Relaxed structures: P63/mmc Zr(10-10) on Pmmn Cu3Al(001)

4 cells of Zr(10-10) on 3 of Cu3Al(001), with [0001] along [010]; the film is strained by −0.9% and −3.2% in the plane and +2.1% along its normal. The learned potential PET-MAD placed the film on the substrate, for up to three pairs of terminations. DFT then relaxed up to 6 Å on each side of the interface, with the rest of the substrate held and the rest of the film rigid, and the same atoms of each slab alone.

The interface (Al18Cu54Zr40), relaxed in r2SCAN+rVV10:
112
Lattice="0 5.0961 0 -12.5254 0 0 0 0 40.32" pbc="T T F"
Cu -10.44 1.264 7.312
Cu -6.265 1.264 7.312
Cu -2.089 1.264 7.312
Cu -10.44 3.83 7.311
Cu -6.265 3.83 7.311
Cu -2.09 3.83 7.311
Al -8.351 2.549 7.833
Al -4.176 2.549 7.833
Al -0.001 2.549 7.833
Cu -8.35 5.094 7.913
Cu -4.175 5.094 7.913
Cu 0 5.094 7.913
Al -10.436 0 9.454
Al -6.261 0 9.454
Al -2.086 0 9.454
Cu -10.438 2.547 9.469
Cu -6.263 2.547 9.469
Cu -2.087 2.547 9.469
Cu -8.35 1.281 10.16
Cu -4.175 1.281 10.16
Cu 0 1.281 10.16
Cu -8.351 3.815 10.161
Cu -4.176 3.815 10.161
Cu -0.001 3.815 10.161
Cu -10.438 1.276 11.64
Cu -6.263 1.276 11.64
Cu -2.087 1.276 11.64
Cu -10.438 3.819 11.639
Cu -6.263 3.819 11.639
Cu -2.088 3.819 11.639
Cu -8.35 0 12.369
Cu -4.175 0 12.369
Cu 0 0 12.369
Al -8.35 2.548 12.381
Al -4.175 2.548 12.381
Al 0 2.548 12.381
Al -10.438 0 13.835
Al -6.263 0 13.835
Al -2.088 0 13.835
Cu -10.438 2.548 13.847
Cu -6.263 2.548 13.847
Cu -2.088 2.548 13.847
Cu -8.352 1.266 14.579
Cu -4.169 1.27 14.606
Cu -0.005 1.27 14.606
Cu -8.352 3.835 14.578
Cu -4.168 3.828 14.608
Cu -0.007 3.828 14.608
Cu -10.451 1.264 16.074
Cu -6.254 1.264 16.068
Cu -2.089 1.28 16.094
Cu -2.088 3.832 16.1
Cu -10.451 3.851 16.07
Cu -6.254 3.851 16.065
Al -8.352 2.558 16.718
Cu -12.495 0.008 16.811
Cu -8.354 0.01 16.777
Cu -4.209 0.008 16.808
Al -4.118 2.555 16.835
Al -0.06 2.555 16.834
Cu -10.478 2.566 18.184
Cu -6.227 2.566 18.178
Al -2.096 0.018 18.311
Al -10.386 0.019 18.624
Al -6.315 0.019 18.575
Cu -2.091 2.566 18.587
Cu -8.347 1.335 18.898
Cu -8.347 3.801 18.896
Cu -12.485 1.252 19.029
Cu -4.229 1.254 19.033
Cu -12.482 3.878 19.025
Cu -4.232 3.877 19.029
Zr -10.001 2.579 20.838
Zr -6.678 2.58 20.835
Zr -3.517 2.57 21.186
Zr -0.582 2.569 21.203
Zr -2.15 0.036 21.331
Zr -8.371 0.04 21.441
Zr -11.519 0.027 21.607
Zr -5.239 0.031 21.57
Zr -8.284 2.636 23.546
Zr -11.378 2.597 23.683
Zr -5.193 2.6 23.672
Zr -2.014 2.655 23.761
Zr -9.851 0.07 24.536
Zr -6.749 0.071 24.536
Zr -3.611 0.084 24.466
Zr -0.47 0.084 24.486
Zr -9.852 2.623 26.41
Zr -6.721 2.623 26.41
Zr -3.589 2.623 26.41
Zr -0.458 2.623 26.41
Zr -11.418 0.075 27.463
Zr -8.287 0.075 27.463
Zr -5.156 0.075 27.463
Zr -2.024 0.075 27.463
Zr -11.419 2.627 29.243
Zr -8.287 2.627 29.243
Zr -5.156 2.627 29.243
Zr -2.025 2.627 29.243
Zr -9.853 0.079 30.322
Zr -6.722 0.079 30.322
Zr -3.59 0.079 30.322
Zr -0.459 0.079 30.322
Zr -9.852 2.625 32.036
Zr -6.72 2.625 32.036
Zr -3.589 2.625 32.036
Zr -0.458 2.625 32.036
Zr -11.422 0.079 33.082
Zr -8.291 0.079 33.082
Zr -5.16 0.079 33.082
Zr -2.028 0.079 33.082

The strained slab of P63/mmc Zr(10-10) alone (Zr40), relaxed in r2SCAN+rVV10:
40
Lattice="0 5.0961 0 -12.5254 0 0 0 0 25.6" pbc="T T F"
Zr -9.898 2.823 6.687
Zr -6.748 2.823 6.711
Zr -3.635 2.819 6.687
Zr -0.485 2.825 6.711
Zr -11.451 0.27 7.68
Zr -8.331 0.266 7.686
Zr -5.189 0.271 7.68
Zr -2.068 0.267 7.686
Zr -11.442 2.816 9.436
Zr -8.316 2.815 9.434
Zr -5.179 2.818 9.436
Zr -2.054 2.815 9.434
Zr -9.88 0.267 10.532
Zr -6.75 0.268 10.524
Zr -3.618 0.268 10.532
Zr -0.487 0.267 10.524
Zr -9.881 2.815 12.29
Zr -6.749 2.815 12.29
Zr -3.618 2.815 12.29
Zr -0.487 2.815 12.29
Zr -11.447 0.268 13.343
Zr -8.316 0.268 13.343
Zr -5.185 0.268 13.343
Zr -2.053 0.268 13.343
Zr -11.448 2.819 15.123
Zr -8.316 2.819 15.123
Zr -5.185 2.819 15.123
Zr -2.054 2.819 15.123
Zr -9.882 0.272 16.202
Zr -6.751 0.272 16.202
Zr -3.619 0.272 16.202
Zr -0.488 0.272 16.202
Zr -9.881 2.818 17.916
Zr -6.749 2.818 17.916
Zr -3.618 2.818 17.916
Zr -0.486 2.818 17.916
Zr -11.451 0.271 18.961
Zr -8.32 0.271 18.961
Zr -5.189 0.271 18.961
Zr -2.057 0.271 18.961

The interface (Al18Cu54Zr40), relaxed in r2SCAN+rVV10:
112
Lattice="0 5.0961 0 -12.5254 0 0 0 0 40.32" pbc="T T F"
Cu -10.436 2.546 7.332
Cu -6.261 2.546 7.332
Cu -2.086 2.546 7.332
Al -10.438 5.094 7.286
Al -6.263 5.094 7.286
Al -2.088 5.094 7.286
Cu -8.35 1.275 7.932
Cu -4.175 1.275 7.932
Cu 0 1.275 7.932
Cu -8.349 3.814 7.932
Cu -4.174 3.814 7.932
Cu 0.001 3.814 7.932
Cu -10.439 1.273 9.478
Cu -6.264 1.273 9.478
Cu -2.089 1.273 9.478
Cu -10.438 3.821 9.478
Cu -6.262 3.821 9.478
Cu -2.087 3.821 9.478
Al -8.351 2.548 10.186
Al -4.176 2.548 10.186
Al -0.001 2.548 10.186
Cu -8.351 5.095 10.163
Cu -4.176 5.095 10.163
Cu 0 5.095 10.163
Al -10.438 0 11.671
Al -6.263 0 11.671
Al -2.088 0 11.671
Cu -10.438 2.546 11.668
Cu -6.263 2.546 11.668
Cu -2.087 2.546 11.668
Cu -8.35 1.27 12.403
Cu -4.175 1.27 12.403
Cu 0 1.27 12.403
Cu -8.35 3.826 12.403
Cu -4.175 3.826 12.403
Cu 0 3.826 12.403
Cu -10.438 1.278 13.853
Cu -6.263 1.278 13.853
Cu -2.088 1.278 13.853
Cu -10.438 3.818 13.853
Cu -6.263 3.818 13.853
Cu -2.088 3.818 13.853
Al -8.339 2.546 14.623
Al -4.187 2.546 14.625
Al -0.001 2.555 14.59
Cu -8.343 5.094 14.599
Cu -4.182 5.095 14.601
Cu 0 5.093 14.585
Al -10.422 0.001 16.09
Al -6.263 0.027 16.12
Al -2.105 0.001 16.093
Cu -10.433 2.586 16.097
Cu -2.094 2.587 16.099
Cu -6.263 2.57 16.169
Cu -0.001 1.277 16.743
Cu -8.303 1.278 16.832
Cu -4.224 1.281 16.836
Cu -8.367 3.837 16.822
Cu -4.158 3.837 16.828
Cu -0.002 3.844 16.8
Cu -10.419 1.318 18.187
Cu -2.108 1.32 18.188
Cu -6.265 3.933 18.352
Cu -10.483 3.856 18.532
Cu -6.264 1.338 18.614
Cu -2.043 3.856 18.556
Cu -12.523 0.052 18.946
Al -12.523 2.568 18.904
Cu -8.436 0 19
Cu -4.095 0.004 19.002
Al -8.38 2.617 18.996
Al -4.153 2.622 19.006
Zr -10.845 1.22 20.843
Zr -1.675 1.221 20.84
Zr -7.716 1.032 21.25
Zr -6.295 3.595 21.219
Zr -4.78 1.029 21.264
Zr -9.426 3.725 21.576
Zr -3.124 3.72 21.597
Zr -0.01 3.822 21.566
Zr -12.495 1.294 23.602
Zr -9.421 1.239 23.682
Zr -3.044 1.232 23.687
Zr -6.232 1.408 23.777
Zr -7.809 3.888 24.448
Zr -4.668 3.883 24.465
Zr -10.941 3.823 24.577
Zr -1.535 3.821 24.581
Zr -10.931 1.302 26.423
Zr -7.8 1.302 26.423
Zr -4.668 1.302 26.423
Zr -1.537 1.302 26.423
Zr -12.498 3.85 27.476
Zr -9.366 3.85 27.476
Zr -6.235 3.85 27.476
Zr -3.104 3.85 27.476
Zr -12.498 1.306 29.256
Zr -9.367 1.306 29.256
Zr -6.235 1.306 29.256
Zr -3.104 1.306 29.256
Zr -10.932 3.854 30.335
Zr -7.801 3.854 30.335
Zr -4.67 3.854 30.335
Zr -1.538 3.854 30.335
Zr -10.931 1.304 32.049
Zr -7.8 1.304 32.049
Zr -4.668 1.304 32.049
Zr -1.537 1.304 32.049
Zr -12.502 3.853 33.095
Zr -9.37 3.853 33.095
Zr -6.239 3.853 33.095
Zr -3.108 3.853 33.095
